Relaxed surfaces of Ca2AlNbO6 (Fm-3m)

Miller indices refer to the conventional cell with roughly a = 7.7 Å. A slab's termination, or an adsorbate's site, needn't be the most stable one. Unless it was free, the lattice is the bulk crystal's, which may come from another functional.

A (311) slab (10 Al, 20 Ca, 10 Nb and 60 O atoms), relaxed in r2SCAN+rVV10 with the first 38 atoms held:
100
Lattice="9.3693 0 0 3.1231 10.3582 0 0 0 26.5528" pbc="T T F"
O 1.525 0.919 11.533
Ca 6.246 0.942 11.546
O 2.324 3.57 11.533
O 3.086 6.099 11.533
Ca 7.808 6.121 11.546
O 3.885 8.749 11.533
O 7.009 3.537 11.587
O 8.57 8.716 11.587
Nb 3.123 1.883 12.123
Nb 4.685 7.062 12.123
O 3.922 0.197 12.713
O 8.607 0.23 12.659
O 4.721 2.847 12.713
Ca 9.369 2.825 12.7
O 5.484 5.376 12.713
O 10.168 5.409 12.659
O 6.283 8.026 12.713
Ca 10.931 8.004 12.7
Al 6.246 3.767 13.276
Al 7.808 8.946 13.276
O 7.009 2.158 13.839
O 7.771 4.686 13.839
O 8.57 7.337 13.839
O 9.333 9.865 13.839
O 2.324 2.124 13.894
Ca 3.123 4.708 13.853
O 3.885 7.303 13.894
Ca 4.685 9.887 13.853
Nb 7.808 0.471 14.43
Nb 9.369 5.65 14.43
Ca 4.685 1.412 15.006
O 9.406 1.435 15.02
O 5.484 3.996 14.966
O 10.168 3.963 15.02
Ca 6.246 6.592 15.006
O 10.968 6.614 15.02
O 11.73 9.142 15.02
O 7.045 9.176 14.966
O 2.109 5.097 6.601
O 3.619 2.472 7.739
Nb 3.345 4.398 7.687
O 4.866 5.377 8.052
O 8.749 2.66 8.193
Ca 9.706 5.81 8.185
O 10.445 8.125 8.196
Ca 8.002 0.445 8.43
O 5.261 8.037 8.377
Al 4.753 1.591 8.831
Al 6.183 6.602 8.765
O 7.415 5.162 8.927
O 5.624 0.045 8.98
O 7.728 7.649 9.125
O 2.369 4.728 9.248
Ca 3.229 7.944 9.161
O 5.979 2.734 9.27
O 3.789 10.284 9.265
Ca 1.36 2.181 9.449
Nb 7.82 3.389 9.66
Nb 9.317 8.496 9.715
Ca 5.953 9.4 10.009
O 3.709 1.495 10.228
O 9.456 4.125 10.439
O 10.026 6.687 10.359
O 8.36 1.589 10.501
O 5.625 6.501 10.471
O 10.918 9.415 10.48
Ca 4.789 4.312 10.693
Al 9.319 0.026 10.984
Al 10.916 5.174 10.99
Al 1.576 2.359 15.563
Al 3.174 7.507 15.568
Ca 7.703 3.221 15.86
O 6.868 1.032 16.082
O 3.036 3.408 16.113
O 4.132 5.945 16.052
O 4.698 8.477 16.072
O 2.467 0.847 16.194
O 8.784 6.038 16.325
Ca 9.662 8.491 16.544
Nb 6.299 9.396 16.838
Nb 4.672 4.144 16.893
Ca 1.763 5.352 17.103
O 10.123 2.805 17.305
O 6.513 4.8 17.283
O 2.457 7.607 17.287
Ca 3.017 9.947 17.392
O 7.888 10.243 17.428
O 5.077 2.371 17.626
O 6.868 7.488 17.573
Al 7.74 5.942 17.722
Al 6.31 0.931 17.788
Ca 4.49 7.088 18.122
O 10.354 9.855 18.176
Ca 2.786 1.723 18.367
O 3.743 4.873 18.36
O 5.171 9.766 18.357
O 7.626 2.156 18.501
O 8.873 5.061 18.814
Nb 9.147 3.135 18.865
O 1.014 2.436 19.952

A (210) slab (6 Al, 12 Ca, 6 Nb and 36 O atoms), relaxed in r2SCAN+rVV10 with the first 24 atoms held:
60
Lattice="7.65 0 0 -3.825 8.553 0 0 0 25.2836" pbc="T T F"
Ca 1.913 0.855 10.931
Ca 5.738 0.855 10.931
O 3.825 5.092 10.911
O 0 5.172 10.951
O 3.825 2.586 11.746
O 0 2.546 11.827
O -1.867 6.842 11.786
Al 0 6.842 11.786
O 1.867 6.842 11.786
Nb 3.825 6.842 11.786
Ca -1.913 4.276 12.642
Ca 1.913 4.276 12.642
O 0 8.513 12.622
O 0 0.04 12.662
Al 0 1.711 13.497
O 1.867 1.711 13.497
Nb 3.825 1.711 13.497
O 5.783 1.711 13.497
O 0 6.007 13.457
O 3.825 5.967 13.537
O 0 3.381 14.332
O 3.825 3.461 14.373
Ca -1.913 7.698 14.352
Ca 1.913 7.698 14.352
O 4.594 0.926 7.141
O -0.103 6.599 7.617
Ca 5.655 2.756 7.723
O 3.287 6.987 7.799
O 1.718 0.161 8.046
Ca 1.89 5.289 7.958
Nb -0.27 8.333 8.085
O -0.157 4.059 8.266
O 3.893 4.068 8.369
Al 3.833 8.471 8.492
Ca -2.519 5.904 8.868
O -0.623 1.459 9.015
O 1.926 3.142 10.014
Nb -0.038 3.477 10.036
O 0.061 8.383 9.963
O 5.62 3.281 10.134
Al 3.752 3.533 10.105
O 4.1 7.834 10.127
O 2.03 5.272 15.149
O 3.55 0.719 15.157
Al 3.898 5.02 15.179
Nb 0.038 5.076 15.247
O -0.061 0.17 15.321
O -1.926 5.411 15.27
O 0.623 7.094 16.268
Ca 2.519 2.649 16.416
Al 3.818 0.082 16.792
O 3.757 4.485 16.914
O 0.157 4.494 17.018
Nb 0.27 0.22 17.198
O -1.718 8.392 17.237
Ca 5.76 3.264 17.326
O 4.363 1.566 17.484
Ca 1.996 5.797 17.561
O 0.103 1.954 17.666
O 3.056 7.627 18.142

A (110) slab (4 Al, 8 Ca, 4 Nb and 24 O atoms), relaxed in r2SCAN+rVV10 with the first 16 atoms held:
40
Lattice="5.4094 0 0 0 7.65 0 0 0 25.9025" pbc="T T F"
Al 0 0 11.599
O 0 1.867 11.599
Ca 2.705 1.913 11.599
Nb 0 3.825 11.599
Ca 2.705 5.738 11.599
O 0 5.783 11.599
O 1.32 0 12.919
O 4.089 0 12.919
O 1.384 3.825 12.983
O 4.025 3.825 12.983
Nb 2.705 0 14.304
Ca 0 1.913 14.304
O 2.705 1.958 14.304
Al 2.705 3.825 14.304
Ca 0 5.738 14.304
O 2.705 5.692 14.304
O 4.512 0 7.918
O 1.049 3.825 7.954
Ca 0.114 2.012 8.826
O 2.761 1.953 8.824
Ca 0.114 5.638 8.826
O 2.761 5.697 8.824
Nb 2.968 0 8.923
Al 2.512 3.825 8.949
O 1.157 0 10.015
O 4.258 3.825 9.956
O 3.842 0 10.542
O 1.666 3.825 10.523
O 1.039 0 15.379
O 4.272 3.825 15.36
O 3.856 0 15.947
O 1.548 3.825 15.888
Al 0.193 0 16.954
Nb 5.146 3.825 16.979
Ca 2.59 1.813 17.077
O 5.353 1.872 17.079
Ca 2.59 5.837 17.077
O 5.353 5.778 17.079
O 1.656 0 17.948
O 3.602 3.825 17.984

A (100) slab (3 Al, 6 Ca, 3 Nb and 18 O atoms), relaxed in r2SCAN+rVV10 with the first 10 atoms held:
30
Lattice="5.4094 0 0 0 5.4094 0 0 0 24.6276" pbc="T T F"
O 2.705 2.705 11.335
O 0 0 11.425
Ca 2.705 0 11.38
Ca 0 2.705 11.38
Al 0 0 13.293
O 1.32 1.32 13.293
O 4.089 1.32 13.293
Nb 2.705 2.705 13.293
O 1.32 4.089 13.293
O 4.089 4.089 13.293
O 0 0 7.49
O 2.705 2.705 7.527
Ca 2.705 0 7.784
Ca 0 2.705 7.784
Nb 0 0 9.446
Al 2.705 2.705 9.384
O 1.383 1.383 9.468
O 4.026 1.383 9.468
O 1.383 4.026 9.468
O 4.026 4.026 9.468
O 0 0 15.199
Ca 2.705 0 15.347
Ca 0 2.705 15.347
O 2.705 2.705 15.25
Al 2.705 2.705 17.033
Nb 0 0 17.062
O 1.38 1.38 17.136
O 4.03 1.38 17.136
O 1.38 4.03 17.136
O 4.03 4.03 17.136

A (100) slab (5 Al, 10 Ca, 5 Nb and 30 O atoms), relaxed in r2SCAN+rVV10 with the first 20 atoms held:
50
Lattice="5.4094 0 0 0 5.4094 0 0 0 32.2776" pbc="T T F"
Al 0 0 13.293
O 1.32 1.32 13.293
O 4.089 1.32 13.293
Nb 2.705 2.705 13.293
O 1.32 4.089 13.293
O 4.089 4.089 13.293
O 0 0 15.16
Ca 2.705 0 15.205
Ca 0 2.705 15.205
O 2.705 2.705 15.25
Nb 0 0 17.118
O 1.384 1.384 17.118
O 4.025 1.384 17.118
Al 2.705 2.705 17.118
O 1.384 4.025 17.118
O 4.025 4.025 17.118
Ca 2.705 0 19.03
Ca 0 2.705 19.03
O 2.705 2.705 18.985
O 0 0 19.075
O 0 0 7.499
O 2.705 2.705 7.536
Ca 2.705 0 7.801
Ca 0 2.705 7.801
Al 2.705 2.705 9.389
Nb 0 0 9.451
O 1.383 1.383 9.479
O 4.026 1.383 9.479
O 1.383 4.026 9.479
O 4.026 4.026 9.479
O 2.705 2.705 11.334
O 0 0 11.434
Ca 2.705 0 11.431
Ca 0 2.705 11.431
Al 0 0 20.924
Nb 2.705 2.705 20.934
O 1.318 1.318 20.95
O 4.091 1.318 20.95
O 1.318 4.091 20.95
O 4.091 4.091 20.95
O 0 0 22.842
O 2.705 2.705 22.89
Ca 2.705 0 22.994
Ca 0 2.705 22.994
Nb 0 0 24.703
Al 2.705 2.705 24.675
O 1.38 1.38 24.777
O 4.029 1.38 24.777
O 1.38 4.029 24.777
O 4.029 4.029 24.777

A (311) slab (16 Al, 32 Ca, 16 Nb and 96 O atoms), relaxed in r2SCAN+rVV10 with the first 58 atoms held:
160
Lattice="9.3693 0 0 3.1231 10.3582 0 0 0 33.4726" pbc="T T F"
O 7.009 2.158 13.839
O 7.771 4.686 13.839
O 8.57 7.337 13.839
O 9.333 9.865 13.839
O 2.324 2.124 13.894
Ca 3.123 4.708 13.853
O 3.885 7.303 13.894
Ca 4.685 9.887 13.853
Nb 7.808 0.471 14.43
Nb 9.369 5.65 14.43
Ca 4.685 1.412 15.006
O 9.406 1.435 15.02
O 5.484 3.996 14.966
O 10.168 3.963 15.02
Ca 6.246 6.592 15.006
O 10.968 6.614 15.02
O 11.73 9.142 15.02
O 7.045 9.176 14.966
Al 1.562 2.354 15.583
Al 3.123 7.533 15.583
O 2.324 0.745 16.146
O 3.086 3.274 16.146
O 3.885 5.924 16.146
O 4.648 8.453 16.146
O 7.009 0.712 16.2
Ca 7.808 3.296 16.16
O 8.57 5.891 16.2
Ca 9.369 8.475 16.16
Nb 4.685 4.237 16.736
Nb 6.246 9.417 16.736
Ca 0 0 17.313
O 4.721 0.022 17.326
O 0.799 2.584 17.272
O 5.484 2.551 17.326
Ca 1.562 5.179 17.313
O 6.283 5.201 17.326
O 7.045 7.73 17.326
O 2.361 7.763 17.272
Al 6.246 0.942 17.89
Al 7.808 6.121 17.89
Ca 3.123 1.883 18.466
O 7.771 1.861 18.453
O 3.885 4.478 18.507
O 8.57 4.512 18.453
O 9.333 7.04 18.453
Ca 4.685 7.062 18.466
O 5.447 9.657 18.507
O 10.132 9.691 18.453
Nb 9.369 2.825 19.043
Nb 10.931 8.004 19.043
O 0.799 1.138 19.633
O 5.484 1.172 19.579
O 1.598 3.789 19.633
Ca 6.246 3.767 19.619
O 2.361 6.317 19.633
O 7.045 6.351 19.579
Ca 7.808 8.946 19.619
O 3.16 8.968 19.633
O 2.177 5.072 6.567
Nb 3.373 4.365 7.696
O 3.638 2.446 7.751
O 4.892 5.306 8.146
Ca 9.735 5.755 8.116
O 10.435 8.103 8.148
O 8.719 2.636 8.224
O 5.177 7.94 8.42
Ca 7.992 0.466 8.457
Al 6.175 6.558 8.818
Al 4.728 1.577 8.906
O 7.478 5.166 8.865
O 5.643 0.045 8.992
O 7.683 7.694 9.08
O 2.326 4.679 9.214
O 0.652 0.008 9.291
Ca 3.169 7.892 9.264
Ca 1.373 2.201 9.393
O 5.935 2.745 9.354
Nb 9.305 8.473 9.631
Nb 7.793 3.42 9.674
Ca 5.936 9.398 9.881
O 3.549 1.372 10.191
O 9.916 6.628 10.282
O 9.534 3.994 10.469
O 10.977 9.308 10.482
O 8.169 1.574 10.584
O 5.739 6.445 10.573
Ca 4.764 4.309 10.722
Al 9.314 0.061 11.001
Al 1.576 5.175 10.976
O 3.026 6.36 11.29
O 7.041 3.888 11.526
O 8.585 8.752 11.521
O 4.169 8.86 11.466
Ca 6.271 0.783 11.639
O 1.278 1.259 11.594
O 2.618 3.723 11.634
Ca 7.885 6.198 11.568
Nb 3.057 1.852 12.144
Nb 4.689 7.082 12.142
O 4.855 2.598 12.547
Ca 9.179 2.886 12.603
O 10.208 5.437 12.646
Ca 10.825 8.036 12.633
O 3.733 0.116 12.706
O 8.624 0.077 12.705
O 5.146 5.247 12.824
O 6.328 7.822 12.827
Al 6.233 3.772 13.247
Al 7.777 8.923 13.242
Al 3.154 4.731 20.23
Al 4.698 9.882 20.225
O 4.603 5.832 20.646
O 5.785 8.407 20.648
O 4.075 3.18 20.767
O 8.553 3.219 20.767
Ca 9.476 5.617 20.839
O 10.092 8.217 20.827
Ca 7.998 0.409 20.87
O 2.952 0.697 20.926
Nb 4.75 1.444 21.328
Nb 6.242 6.572 21.33
Ca 1.537 2.513 21.834
O 8.313 9.931 21.839
O 6.53 2.037 21.878
Ca 3.046 7.456 21.905
O 3.89 9.766 21.947
O 6.762 4.794 22.007
O 2.346 4.902 21.951
O 7.905 7.293 22.182
Al 7.863 3.234 22.471
Al 9.355 8.479 22.496
Ca 6.167 9.345 22.75
O 9.008 1.722 22.889
O 5.192 7.209 22.9
O 9.323 4.346 22.99
O 10.766 9.66 23.004
O 10.385 7.026 23.19
O 4.258 1.924 23.281
Ca 4.995 4.256 23.591
Nb 1.626 5.181 23.842
Nb 3.138 10.234 23.799
O 1.873 0.551 24.119
Ca 6.435 1.095 24.08
O 7.156 3.287 24.181
Ca 7.762 5.762 24.208
O 8.605 8.975 24.259
O 3.248 5.96 24.393
O 2.164 3.251 24.48
Al 3.08 1.718 24.567
O 3.453 8.488 24.607
Al 4.756 7.096 24.654
Ca 9.185 2.83 25.016
O 5.754 5.714 25.052
O 8.458 0.66 25.248
O 9.865 5.551 25.325
O 6.039 8.348 25.326
Ca 10.565 7.899 25.356
O 4.17 0.85 25.721
Nb 7.558 9.289 25.777
O 8.754 8.582 26.905
